Relaxed surfaces of NaTaN2 (R-3m)

Miller indices refer to the conventional cell with roughly a = 3.1 Å, c = 16.9 Å. A slab's termination, or an adsorbate's site, needn't be the most stable one. Unless it was free, the lattice is the bulk crystal's, which may come from another functional.

A (10-14) slab (8 N, 4 Na and 4 Ta atoms), relaxed in r2SCAN with the first 8 atoms held:
16
Lattice="3.1216 0 0 0 6.6888 0 0 0 22.0786" pbc="T T F"
N 1.561 5.718 9.727
Ta 0 0.431 9.901
Na 0 3.775 9.901
N 1.561 1.832 10.074
N 0 0.486 12.005
Ta 1.561 1.888 12.178
Na 1.561 5.232 12.178
N 0 3.289 12.351
Na 1.561 2.284 7.456
N 0 4.328 7.474
N 0 0.359 7.837
Ta 1.561 5.541 7.776
N 1.561 1.96 14.241
Ta 0 3.466 14.302
Na 0 0.034 14.623
N 1.561 4.679 14.605

A (10-14) slab (8 N, 4 Na and 4 Ta atoms), relaxed in r2SCAN with the first 8 atoms held:
16
Lattice="3.1216 0 0 0 6.6888 0 0 0 22.0786" pbc="T T F"
Na 1.561 2.284 6.206
N 0 4.328 6.224
Ta 1.561 5.541 6.526
N 0 0.359 6.587
N 1.561 5.718 8.477
Ta 0 0.431 8.651
Na 0 3.775 8.651
N 1.561 1.832 8.824
N 0 0.451 10.796
Na 1.561 5.226 10.919
Ta 1.561 1.76 11.021
N 0 3.315 11.098
N 1.561 1.93 13.015
Ta 0 3.476 13.029
N 1.561 4.672 13.354
Na 0 6.684 13.459

A (10-14) slab with H added as an adsorbate (1 H, 16 N, 8 Na and 8 Ta atoms, net moment 0.8 μB), relaxed in r2SCAN with the first 16 atoms held:
33
Lattice="6.2432 0 0 0 6.6888 0 0 0 22.0786" pbc="T T F"
Na 1.561 2.284 6.206
Na 4.682 2.284 6.206
N 0 4.328 6.224
N 3.122 4.328 6.224
Ta 1.561 5.541 6.526
Ta 4.682 5.541 6.526
N 0 0.359 6.587
N 3.122 0.359 6.587
N 1.561 5.718 8.477
N 4.682 5.718 8.477
Ta 0 0.431 8.651
Ta 3.122 0.431 8.651
Na 0 3.775 8.651
Na 3.122 3.775 8.651
N 1.561 1.832 8.824
N 4.682 1.832 8.824
N 3.133 0.43 10.809
N 6.232 0.43 10.809
Ta 4.682 1.79 10.876
Na 1.561 5.242 10.92
Na 4.683 5.235 10.904
Ta 1.561 1.776 10.98
N 3.128 3.335 11.105
N 6.237 3.335 11.105
N 1.561 1.948 13.003
Ta 3.196 3.372 13.028
Ta 6.169 3.372 13.028
N 4.683 1.962 13.12
Na 3.172 0.022 13.333
Na 6.193 0.022 13.333
N 4.683 4.679 13.328
N 1.561 4.628 13.635
H 1.561 5.097 14.54

A (10-14) slab (16 N, 8 Na and 8 Ta atoms), relaxed in r2SCAN with the first 16 atoms held:
32
Lattice="6.2432 0 0 0 6.6888 0 0 0 22.0786" pbc="T T F"
Na 1.561 2.284 6.206
Na 4.682 2.284 6.206
N 0 4.328 6.224
N 3.122 4.328 6.224
Ta 1.561 5.541 6.526
Ta 4.682 5.541 6.526
N 0 0.359 6.587
N 3.122 0.359 6.587
N 1.561 5.718 8.477
N 4.682 5.718 8.477
Ta 0 0.431 8.651
Ta 3.122 0.431 8.651
Na 0 3.775 8.651
Na 3.122 3.775 8.651
N 1.561 1.832 8.824
N 4.682 1.832 8.824
N 0 0.45 10.796
N 3.122 0.45 10.796
Na 1.561 5.223 10.919
Na 4.683 5.224 10.919
Ta 1.561 1.758 11.023
Ta 4.682 1.758 11.021
N 0.001 3.313 11.099
N 3.121 3.313 11.099
N 1.561 1.929 13.017
N 4.683 1.929 13.016
Ta 0 3.475 13.029
Ta 3.122 3.475 13.029
N 1.561 4.67 13.355
N 4.683 4.671 13.355
Na 0 6.683 13.459
Na 3.122 6.683 13.459

A (10-14) slab (16 N, 8 Na and 8 Ta atoms), relaxed in HSE06+D4 with the first 16 atoms held:
32
Lattice="6.2432 0 0 0 6.6888 0 0 0 22.0786" pbc="T T F"
Na 1.561 2.284 6.206
Na 4.682 2.284 6.206
N 0 4.328 6.224
N 3.122 4.328 6.224
Ta 1.561 5.541 6.526
Ta 4.682 5.541 6.526
N 0 0.359 6.587
N 3.122 0.359 6.587
N 1.561 5.718 8.477
N 4.682 5.718 8.477
Ta 0 0.431 8.651
Ta 3.122 0.431 8.651
Na 0 3.775 8.651
Na 3.122 3.775 8.651
N 1.561 1.832 8.824
N 4.682 1.832 8.824
N 0 0.457 10.777
N 3.122 0.457 10.777
Na 1.561 5.224 10.897
Na 4.682 5.224 10.897
Ta 1.561 1.764 10.995
Ta 4.682 1.764 10.995
N 0 3.306 11.071
N 3.122 3.306 11.071
N 1.561 1.938 12.985
N 4.682 1.938 12.985
Ta 0 3.473 12.994
Ta 3.122 3.473 12.994
N 1.561 4.664 13.316
N 4.682 4.664 13.316
Na 0 6.683 13.421
Na 3.122 6.683 13.421

A (10-14) slab with H added as an adsorbate (1 H, 16 N, 8 Na and 8 Ta atoms, net moment 1 μB), relaxed in HSE06+D4 with the first 16 atoms held:
33
Lattice="6.2432 0 0 0 6.6888 0 0 0 22.0786" pbc="T T F"
Na 1.561 2.284 6.206
Na 4.682 2.284 6.206
N 0 4.328 6.224
N 3.122 4.328 6.224
Ta 1.561 5.541 6.526
Ta 4.682 5.541 6.526
N 0 0.359 6.587
N 3.122 0.359 6.587
N 1.561 5.718 8.477
N 4.682 5.718 8.477
Ta 0 0.431 8.651
Ta 3.122 0.431 8.651
Na 0 3.775 8.651
Na 3.122 3.775 8.651
N 1.561 1.832 8.824
N 4.682 1.832 8.824
N 3.126 0.438 10.801
N 6.239 0.438 10.801
Ta 4.682 1.801 10.877
Na 1.561 5.227 10.903
Na 4.683 5.229 10.894
Ta 1.561 1.755 10.958
N 3.127 3.328 11.08
N 6.238 3.328 11.08
N 1.561 1.942 12.97
Ta 3.194 3.357 13.004
Ta 6.171 3.357 13.004
N 4.683 1.967 13.101
Na 3.174 0.013 13.312
Na 6.191 0.013 13.312
N 4.683 4.66 13.293
N 1.561 4.603 13.62
H 1.561 5.063 14.527
